Relaxed structures from a DFT study of these cases:
- the reaction Hf(NH3)* + NH3(g) → Hf(NH3)2* at a top Hf atom (originally bonded to 5 F and 1 O) on amorphous HfO2 with 6.7 F per nm²
- the reaction Hf(NH3)2* + 4 F* → Hf vacancy + HfF4(NH3)2(g) at a top Hf atom (originally bonded to 5 F and 1 O) on amorphous HfO2 with 6.7 F per nm²
- the reaction Hf* + 4 F* → Hf vacancy + HfF4(g) at a top Hf atom (originally bonded to 5 F and 1 O) on amorphous HfO2 with 6.7 F per nm²
- the reaction Hf* + 4 F* + 2 NH3(g) → Hf vacancy + HfF4(NH3)2(g) at a top Hf atom (originally bonded to 5 F and 1 O) on amorphous HfO2 with 6.7 F per nm²
- a top Hf atom (originally bonded to 5 F and 1 O) carrying 1 NH3 on amorphous HfO2 with 6.7 F per nm²
- a top Hf atom (originally bonded to 5 F and 1 O) carrying 2 NH3 on amorphous HfO2 with 6.7 F per nm²

They can include metastable forms and reference structures, such as a clean host or a free molecule. Learned potentials proposed many of the starting structures, and made any amorphous part.

A slab (F8H12Hf28N2O55), relaxed in r2SCAN+rVV10 with the first 49 atoms held:
105
Lattice="11.0452 0 0 -0.3012 10.8186 0 0 0 32.5" pbc="T T F"
H 3.936 6.808 6
O 4.147 7.473 6.655
H 0.503 1.544 7.021
H 2.618 3.776 7.005
O 1.034 0.885 7.479
O 1.971 3.436 7.627
H 6.892 8.544 7.691
O 1.544 9.102 7.869
O 9.528 8.735 8.066
Hf 3.057 7.979 8.209
H 4.377 10.627 8.22
O 2.018 6.307 8.3
O 4.565 9.685 8.312
O 6.901 8.257 8.61
Hf -0.088 9.996 8.559
O 10.165 4.413 8.75
Hf 2.333 1.742 8.914
O 4.261 1.958 8.916
Hf 1.026 4.792 8.981
H 6.879 6.044 8.958
O 9.872 0.572 9.287
O 6.962 5.309 9.578
O 7.571 2.533 9.751
Hf 8.725 8.243 9.782
O 1.72 0.124 9.932
Hf 5.617 9.168 10.042
O 1.548 3.061 10.13
Hf 8.717 4.309 10.109
O 3.958 7.954 10.117
Hf 5.618 2.347 10.356
O 9.403 6.454 10.389
O 10.53 9.066 10.431
O 5.564 0.263 10.567
Hf 8.797 1.012 10.78
O 7.66 9.826 10.836
O 0.983 5.385 10.872
O 5.046 4.194 10.951
O 6.887 7.56 10.973
O 9.74 2.813 11.216
Hf 6.206 5.764 11.69
O 1.466 8.172 11.661
Hf 0.733 10.249 11.7
Hf -0.152 6.857 11.828
Hf 0.517 3.438 11.92
O 7.726 4.499 11.956
O 4.279 2.079 12.061
O 6.846 1.814 12.203
Hf 3.387 7.977 12.179
O 5.192 9.052 12.168
O 9.952 0.174 12.257
O 0.983 1.499 12.349
O 4.183 6.152 12.362
O 10.29 5.051 12.608
O 2.791 10.212 12.58
Hf 5.133 0.306 12.667
Hf 7.393 8.712 12.727
Hf 4.035 3.963 12.821
O 9.423 8.122 12.8
O 2.043 4.121 13.182
O 6.885 6.834 13.369
O 6.684 10.44 13.521
Hf 7.382 3.156 13.624
O 5.785 4.379 13.646
O 0.429 9.908 13.725
O 0.408 6.857 13.923
Hf 10.719 1.063 13.977
O -0.065 3.148 14.206
O 2.97 8.144 14.249
O 8.808 1.78 14.313
O 4.452 0.176 14.597
O 3.775 2.831 14.597
Hf 10.306 5.12 14.585
O 8.319 4.731 14.761
Hf 10.143 8.623 14.751
Hf 2.245 10.136 14.761
O 7.918 8.659 14.881
O 1.506 1.209 15.032
Hf 1.88 3.26 15.087
Hf 7.832 0.174 15.193
O 6.466 1.856 15.165
Hf 7.531 6.611 15.214
O 3.414 5.452 15.315
O 9.556 10.517 15.35
Hf 1.875 6.881 15.375
O 9.517 6.816 15.618
F 5.506 7.233 15.632
O 0.885 5.007 15.817
O 0.942 8.635 15.869
Hf 4.649 1.676 16.025
F 5.207 3.844 16.614
F 2.947 10.814 16.625
Hf 4.625 5.742 16.771
F 6.606 10.473 16.839
F 2.738 2.803 16.919
F 6.809 5.761 16.969
F 2.898 6.945 17.25
H 5.469 8.307 17.762
F 5.066 1.605 17.927
H 3.201 3.962 18.24
N 5.199 7.504 18.333
N 3.816 4.676 18.653
H 4.413 7.824 18.888
H 5.979 7.332 18.958
H 4.537 4.135 19.123
H 3.286 5.197 19.342

A slab (F8H12Hf28N2O55), relaxed in r2SCAN+rVV10 with the first 49 atoms held:
105
Lattice="11.0452 0 0 -0.3012 10.8186 0 0 0 32.5" pbc="T T F"
H 3.936 6.808 6
O 4.147 7.473 6.655
H 0.503 1.544 7.021
H 2.618 3.776 7.005
O 1.034 0.885 7.479
O 1.971 3.436 7.627
H 6.892 8.544 7.691
O 1.544 9.102 7.869
O 9.528 8.735 8.066
Hf 3.057 7.979 8.209
H 4.377 10.627 8.22
O 2.018 6.307 8.3
O 4.565 9.685 8.312
O 6.901 8.257 8.61
Hf -0.088 9.996 8.559
O 10.165 4.413 8.75
Hf 2.333 1.742 8.914
O 4.261 1.958 8.916
Hf 1.026 4.792 8.981
H 6.879 6.044 8.958
O 9.872 0.572 9.287
O 6.962 5.309 9.578
O 7.571 2.533 9.751
Hf 8.725 8.243 9.782
O 1.72 0.124 9.932
Hf 5.617 9.168 10.042
O 1.548 3.061 10.13
Hf 8.717 4.309 10.109
O 3.958 7.954 10.117
Hf 5.618 2.347 10.356
O 9.403 6.454 10.389
O 10.53 9.066 10.431
O 5.564 0.263 10.567
Hf 8.797 1.012 10.78
O 7.66 9.826 10.836
O 0.983 5.385 10.872
O 5.046 4.194 10.951
O 6.887 7.56 10.973
O 9.74 2.813 11.216
Hf 6.206 5.764 11.69
O 1.466 8.172 11.661
Hf 0.733 10.249 11.7
Hf -0.152 6.857 11.828
Hf 0.517 3.438 11.92
O 7.726 4.499 11.956
O 4.279 2.079 12.061
O 6.846 1.814 12.203
Hf 3.387 7.977 12.179
O 5.192 9.052 12.168
O 9.91 0.148 12.284
O 0.925 1.453 12.304
O 4.175 6.116 12.327
Hf 5.156 0.314 12.648
O 10.3 5.026 12.599
O 2.798 10.176 12.563
Hf 3.999 4.044 12.738
Hf 7.384 8.672 12.743
O 9.411 8.087 12.8
O 2.099 3.73 13.179
O 6.784 6.837 13.414
O 6.693 10.433 13.512
Hf 7.377 3.124 13.669
O 0.438 9.876 13.71
O 5.655 4.137 13.757
O 0.452 6.828 13.869
Hf 10.753 1.044 13.973
O 3.054 8.089 14.23
O 8.811 1.723 14.285
O -0.088 3.119 14.254
O 4.413 0.225 14.545
Hf 10.269 5.109 14.58
Hf 10.176 8.591 14.745
Hf 2.255 10.102 14.726
O 8.264 4.732 14.801
O 1.628 1.158 14.938
O 7.904 8.673 14.88
O 3.226 5.099 14.962
Hf 7.883 0.128 15.157
O 6.518 1.8 15.168
Hf 1.814 3.248 15.256
Hf 7.529 6.635 15.334
Hf 1.928 6.81 15.331
O 9.595 10.49 15.363
O 9.559 6.81 15.544
O 0.827 5.065 15.787
F 5.486 6.375 15.758
O 0.995 8.572 15.823
O 3.786 2.86 15.956
Hf 4.921 1.236 16.251
Hf 4.39 4.826 16.59
F 3.084 10.572 16.653
F 6.231 10.571 16.662
F 6.132 3.992 16.796
F 1.174 2.813 17.081
F 3.014 6.496 17.087
F 7.446 6.961 17.276
H 2.379 3.51 18.122
F 4.999 1.572 18.185
H 6.074 6.458 18.163
N 3.285 3.917 18.398
N 5.241 5.947 18.484
H 3.859 3.122 18.696
H 4.598 6.623 18.882
H 3.123 4.524 19.192
H 5.557 5.33 19.224

A slab (F8H12Hf28N2O55), relaxed in r2SCAN+rVV10 with the first 49 atoms held:
105
Lattice="11.0452 0 0 -0.3012 10.8186 0 0 0 32.5" pbc="T T F"
H 3.936 6.808 6
O 4.147 7.473 6.655
H 0.503 1.544 7.021
H 2.618 3.776 7.005
O 1.034 0.885 7.479
O 1.971 3.436 7.627
H 6.892 8.544 7.691
O 1.544 9.102 7.869
O 9.528 8.735 8.066
Hf 3.057 7.979 8.209
H 4.377 10.627 8.22
O 2.018 6.307 8.3
O 4.565 9.685 8.312
O 6.901 8.257 8.61
Hf -0.088 9.996 8.559
O 10.165 4.413 8.75
Hf 2.333 1.742 8.914
O 4.261 1.958 8.916
Hf 1.026 4.792 8.981
H 6.879 6.044 8.958
O 9.872 0.572 9.287
O 6.962 5.309 9.578
O 7.571 2.533 9.751
Hf 8.725 8.243 9.782
O 1.72 0.124 9.932
Hf 5.617 9.168 10.042
O 1.548 3.061 10.13
Hf 8.717 4.309 10.109
O 3.958 7.954 10.117
Hf 5.618 2.347 10.356
O 9.403 6.454 10.389
O 10.53 9.066 10.431
O 5.564 0.263 10.567
Hf 8.797 1.012 10.78
O 7.66 9.826 10.836
O 0.983 5.385 10.872
O 5.046 4.194 10.951
O 6.887 7.56 10.973
O 9.74 2.813 11.216
Hf 6.206 5.764 11.69
O 1.466 8.172 11.661
Hf 0.733 10.249 11.7
Hf -0.152 6.857 11.828
Hf 0.517 3.438 11.92
O 7.726 4.499 11.956
O 4.279 2.079 12.061
O 6.846 1.814 12.203
Hf 3.387 7.977 12.179
O 5.192 9.052 12.168
O 9.921 0.158 12.279
O 0.932 1.462 12.314
O 4.174 6.121 12.319
Hf 5.148 0.309 12.641
O 10.313 5.026 12.598
O 2.793 10.183 12.558
Hf 4.005 4.044 12.727
O 9.404 8.097 12.784
Hf 7.372 8.665 12.764
O 2.105 3.749 13.187
O 6.798 6.814 13.424
O 6.677 10.443 13.516
Hf 7.382 3.119 13.66
O 5.665 4.173 13.739
O 0.429 9.888 13.719
O 0.423 6.852 13.879
Hf 10.755 1.048 13.98
O 3.025 8.116 14.227
O 8.808 1.711 14.276
O -0.072 3.122 14.28
O 4.398 0.254 14.535
Hf 10.275 5.114 14.576
Hf 10.12 8.58 14.737
Hf 2.242 10.117 14.728
O 8.303 4.686 14.754
O 3.225 5.181 14.941
O 7.893 8.676 14.866
O 1.641 1.186 14.955
Hf 7.878 0.116 15.162
O 6.525 1.842 15.2
Hf 1.837 3.276 15.263
Hf 1.893 6.855 15.336
Hf 7.45 6.519 15.361
O 9.586 10.493 15.368
O 9.493 6.79 15.524
F 5.342 6.712 15.712
O 0.835 5.078 15.791
O 0.968 8.596 15.836
O 3.888 2.968 15.929
Hf 4.914 1.263 16.232
F 6.391 4.625 16.459
Hf 4.43 4.989 16.507
F 3.086 10.611 16.666
F 6.199 10.586 16.653
F 1.305 2.849 17.122
F 2.988 6.527 17.089
F 7.443 7.109 17.245
F 5.13 1.743 18.135
H 2.523 3.597 18.094
H 6.063 6.672 18.108
N 3.423 4.028 18.349
N 5.255 6.119 18.425
H 4.018 3.247 18.644
H 4.569 6.76 18.808
H 3.257 4.637 19.141
H 5.596 5.534 19.18

A slab (F8H12Hf28N2O55), relaxed in r2SCAN+rVV10 with the first 49 atoms held:
105
Lattice="11.0452 0 0 -0.3012 10.8186 0 0 0 32.5" pbc="T T F"
H 3.936 6.808 6
O 4.147 7.473 6.655
H 0.503 1.544 7.021
H 2.618 3.776 7.005
O 1.034 0.885 7.479
O 1.971 3.436 7.627
H 6.892 8.544 7.691
O 1.544 9.102 7.869
O 9.528 8.735 8.066
Hf 3.057 7.979 8.209
H 4.377 10.627 8.22
O 2.018 6.307 8.3
O 4.565 9.685 8.312
O 6.901 8.257 8.61
Hf -0.088 9.996 8.559
O 10.165 4.413 8.75
Hf 2.333 1.742 8.914
O 4.261 1.958 8.916
Hf 1.026 4.792 8.981
H 6.879 6.044 8.958
O 9.872 0.572 9.287
O 6.962 5.309 9.578
O 7.571 2.533 9.751
Hf 8.725 8.243 9.782
O 1.72 0.124 9.932
Hf 5.617 9.168 10.042
O 1.548 3.061 10.13
Hf 8.717 4.309 10.109
O 3.958 7.954 10.117
Hf 5.618 2.347 10.356
O 9.403 6.454 10.389
O 10.53 9.066 10.431
O 5.564 0.263 10.567
Hf 8.797 1.012 10.78
O 7.66 9.826 10.836
O 0.983 5.385 10.872
O 5.046 4.194 10.951
O 6.887 7.56 10.973
O 9.74 2.813 11.216
Hf 6.206 5.764 11.69
O 1.466 8.172 11.661
Hf 0.733 10.249 11.7
Hf -0.152 6.857 11.828
Hf 0.517 3.438 11.92
O 7.726 4.499 11.956
O 4.279 2.079 12.061
O 6.846 1.814 12.203
Hf 3.387 7.977 12.179
O 5.192 9.052 12.168
O 9.931 0.176 12.265
O 0.969 1.501 12.353
O 4.164 6.142 12.351
O 10.305 5.048 12.627
O 2.767 10.215 12.552
Hf 5.156 0.312 12.652
Hf 7.399 8.71 12.739
Hf 4.041 3.969 12.796
O 9.415 8.096 12.788
O 2.056 4.095 13.215
O 6.812 6.859 13.421
O 6.687 10.451 13.512
Hf 7.379 3.17 13.629
O 5.787 4.393 13.589
O 0.398 9.899 13.708
Hf 10.697 1.05 13.979
O 0.402 6.866 13.963
O -0.082 3.134 14.232
O 2.941 8.17 14.229
O 8.786 1.755 14.322
O 4.423 0.141 14.555
Hf 10.326 5.135 14.602
O 3.832 2.948 14.677
Hf 2.214 10.091 14.716
O 8.333 4.719 14.756
Hf 10.139 8.598 14.757
O 7.954 8.698 14.847
O 1.513 1.178 15.017
O 6.411 1.904 15.068
Hf 1.862 3.193 15.099
Hf 7.831 0.162 15.182
Hf 7.467 6.58 15.25
O 9.558 10.522 15.373
Hf 1.93 6.881 15.477
O 3.69 5.957 15.63
O 9.467 6.803 15.637
O 0.986 4.985 15.784
Hf 4.631 1.623 15.949
O 0.962 8.679 15.86
F 5.922 7.734 16.11
F 6.343 5.45 16.585
F 2.998 10.81 16.641
F 6.326 10.679 16.735
F 2.753 2.699 16.888
Hf 4.607 6.588 17.272
F 2.535 7.055 17.534
F 5.26 2.167 17.721
H 3.667 9.361 17.687
H 5.287 9.294 17.795
N 4.436 8.776 18.013
H 3.096 4.283 18.142
H 4.664 3.918 18.24
N 3.998 4.685 18.38
F 5.686 6.615 18.932
H 4.369 8.726 19.025
H 4.015 4.893 19.374
